Relaxed surfaces of NbSe3 (P21/m)

Miller indices refer to the conventional cell with roughly a = 10.0 Å, b = 3.5 Å, c = 15.5 Å, beta = 108.0°. A slab's termination, or an adsorbate's site, needn't be the most stable one. Unless it was free, the lattice is the bulk crystal's, which may come from another functional.

A (10-1) slab (12 Nb and 36 Se atoms), relaxed in r2SCAN+rVV10:
48
Lattice="3.4946 0 0 0 15.7032 0 0 0 32.1683" pbc="T T F"
Se 2.621 14.219 7.358
Se 0.874 5.917 8.185
Se 0.874 8.664 8.205
Se 0.874 11.572 8.314
Se 0.874 3.461 8.416
Se 2.621 0.344 8.864
Nb 0.874 14.095 9.358
Nb 2.621 10.029 9.608
Nb 2.621 4.818 9.872
Se 2.621 7.4 10.8
Se 2.621 12.739 10.789
Se 2.621 2.341 11.05
Se 0.874 9.972 11.596
Se 0.874 15.308 11.845
Se 0.874 4.908 11.857
Nb 0.874 7.484 12.788
Nb 0.874 2.298 13.036
Nb 2.621 13.94 13.269
Se 0.874 11.984 13.728
Se 2.621 8.852 14.215
Se 2.621 0.761 14.341
Se 2.621 3.66 14.467
Se 2.621 6.381 14.473
Se 0.874 13.807 15.256
Se 2.621 10.886 16.912
Se 0.874 2.609 17.695
Se 0.874 5.33 17.701
Se 0.874 8.228 17.828
Se 0.874 0.138 17.953
Se 2.621 12.709 18.441
Nb 0.874 10.753 18.9
Nb 2.621 6.691 19.132
Nb 2.621 1.505 19.381
Se 2.621 4.082 20.311
Se 2.621 9.385 20.323
Se 2.621 14.721 20.572
Se 0.874 6.649 21.119
Se 0.874 1.59 21.368
Se 0.874 11.954 21.38
Nb 0.874 4.171 22.296
Nb 0.874 14.664 22.56
Nb 2.621 10.598 22.81
Se 0.874 8.646 23.304
Se 2.621 5.528 23.752
Se 2.621 13.121 23.855
Se 2.621 0.326 23.963
Se 2.621 3.073 23.983
Se 0.874 10.474 24.81

A (100) slab (12 Nb and 36 Se atoms), relaxed in r2SCAN+rVV10 with the first 25 atoms held:
48
Lattice="3.4946 0 0 0 15.5858 0 0 0 34.7548" pbc="T T F"
Nb 2.621 15.142 12.235
Se 0.874 5.682 13.088
Se 0.874 10.964 13.311
Se 0.874 13.869 13.787
Se 0.874 0.658 13.895
Se 2.621 8.451 14.25
Se 0.874 3.895 14.802
Nb 2.621 5.852 15.098
Nb 0.874 9.734 15.771
Se 2.621 11.691 16.067
Se 0.874 7.135 16.618
Se 2.621 14.928 16.974
Se 2.621 1.716 17.082
Se 2.621 4.622 17.558
Se 2.621 9.904 17.781
Nb 0.874 0.444 18.634
Nb 0.874 5.796 19.159
Se 0.874 13.371 19.325
Se 2.621 7.746 19.453
Se 0.874 2.918 19.861
Se 2.621 0.228 20.592
Se 0.874 10.986 20.999
Se 2.621 5.362 21.128
Nb 2.621 12.936 21.294
Nb 2.621 2.703 21.819
Se 2.621 11.741 7.432
Se 2.621 14.3 7.522
Se 2.621 1.392 7.892
Nb 0.874 12.916 8.984
Se 2.621 4.307 9.203
Nb 0.874 2.451 9.548
Se 0.874 10.248 9.744
Se 0.874 15.32 10.289
Se 2.621 12.666 10.977
Se 0.874 7.85 11.407
Se 2.621 2.189 11.537
Nb 2.621 9.792 11.701
Se 0.874 8.929 22.521
Se 0.874 14.135 22.893
Se 0.874 1.456 23.411
Se 0.874 3.817 23.502
Se 2.621 11.627 23.732
Nb 2.621 9.069 24.489
Se 0.874 7.173 24.685
Nb 0.874 12.798 25.278
Se 2.621 14.752 25.845
Se 0.874 10.196 26.134
Se 2.621 12.93 27.278

A (20-1) slab (18 Nb and 54 Se atoms), relaxed in r2SCAN+rVV10 with the first 49 atoms held:
72
Lattice="3.4946 0 0 0 29.6186 0 0 0 34.0906" pbc="T T F"
Se 2.621 10.857 12.153
Se 0.874 20.883 12.433
Nb 2.621 25.215 12.459
Se 2.621 28.166 12.725
Se 0.874 1.329 12.905
Nb 0.874 4.279 13.171
Se 2.621 8.611 13.197
Se 0.874 18.637 13.477
Se 2.621 6.029 14.081
Se 2.621 13.627 14.059
Nb 2.621 20.393 14.39
Se 2.621 23.126 14.429
Se 0.874 25.809 14.353
Nb 2.621 0.492 14.687
Se 2.621 3.231 14.894
Se 2.621 15.838 14.929
Se 0.874 28.404 15.744
Se 0.874 11.392 15.779
Nb 0.874 14.132 15.986
Se 0.874 21.116 16.244
Se 2.621 18.433 16.32
Nb 0.874 23.849 16.283
Se 0.874 0.997 16.614
Se 0.874 8.594 16.592
Se 2.621 25.605 17.196
Se 0.874 6.012 17.476
Nb 2.621 10.344 17.502
Se 2.621 13.294 17.768
Se 0.874 16.076 17.948
Nb 0.874 19.026 18.214
Se 2.621 23.359 18.24
Se 0.874 3.766 18.52
Se 2.621 20.776 19.124
Se 2.621 28.374 19.102
Nb 2.621 5.522 19.433
Se 0.874 10.937 19.397
Se 2.621 8.255 19.472
Nb 2.621 15.239 19.731
Se 2.621 17.978 19.937
Se 2.621 0.967 19.972
Se 0.874 13.532 20.787
Se 0.874 26.14 20.823
Nb 0.874 28.879 21.029
Se 0.874 6.244 21.287
Nb 0.874 8.977 21.327
Se 2.621 3.562 21.363
Se 0.874 23.341 21.635
Se 0.874 15.744 21.657
Se 2.621 10.733 22.239
Se 0.874 6.308 7.506
Se 0.874 4.13 8.285
Se 2.621 28.494 8.998
Se 2.621 8.576 9.408
Nb 2.621 5.797 9.451
Se 2.621 1.088 9.83
Se 0.874 26.276 10.742
Nb 0.874 29.005 10.938
Se 2.621 3.702 11.244
Se 0.874 6.38 11.305
Nb 0.874 9.048 11.311
Se 0.874 23.476 11.556
Nb 2.621 25.077 22.457
Se 2.621 27.983 22.776
Se 0.874 1.148 23.006
Nb 0.874 4.099 23.283
Se 2.621 8.483 23.275
Se 2.621 5.841 24.168
Se 0.874 25.422 24.366
Nb 2.621 0.235 24.765
Se 2.621 3.004 24.983
Se 0.874 28.074 25.726
Se 0.874 0.695 26.682

A (10-2) slab (12 Nb and 36 Se atoms), relaxed in r2SCAN+rVV10 with the first 28 atoms held:
48
Lattice="3.4946 0 0 0 21.3017 0 0 0 32.5079" pbc="T T F"
Se 2.621 21.065 12.884
Nb 0.874 11.365 12.968
Nb 0.874 3.944 13.067
Se 0.874 6.694 13.1
Se 2.621 13.317 13.436
Se 2.621 9.509 13.628
Se 2.621 2.209 14.096
Se 0.874 16.319 14.402
Se 2.621 4.531 14.956
Se 0.874 18.641 15.262
Se 0.874 11.341 15.73
Se 0.874 7.533 15.922
Se 2.621 14.156 16.258
Nb 2.621 16.907 16.292
Nb 2.621 9.485 16.391
Se 0.874 21.087 16.474
Se 0.874 2.332 17.889
Nb 0.874 13.228 18.013
Se 0.874 8.472 18.106
Se 0.874 16.098 18.11
Se 2.621 5.127 18.265
Se 2.621 18.803 18.261
Nb 2.621 0.371 18.357
Se 2.621 11.267 18.481
Se 2.621 13.814 19.897
Nb 0.874 4.114 19.98
Nb 0.874 17.994 20.079
Se 0.874 20.744 20.113
Se 0.874 2.219 7.383
Se 0.874 4.513 8.217
Se 2.621 0.067 9.197
Nb 2.621 2.805 9.272
Se 0.874 7.025 9.493
Se 0.874 9.595 10.893
Se 2.621 18.64 10.892
Nb 0.874 20.524 11.013
Se 0.874 2.046 11.101
Se 2.621 4.747 11.242
Nb 2.621 7.631 11.341
Se 2.621 12.394 11.252
Se 2.621 6.061 20.416
Se 2.621 2.228 20.519
Se 2.621 16.259 21.104
Se 2.621 18.573 21.984
Se 0.874 4.138 22.73
Se 0.874 0.273 22.833
Nb 2.621 2.229 23.154
Se 0.874 1.512 24.991
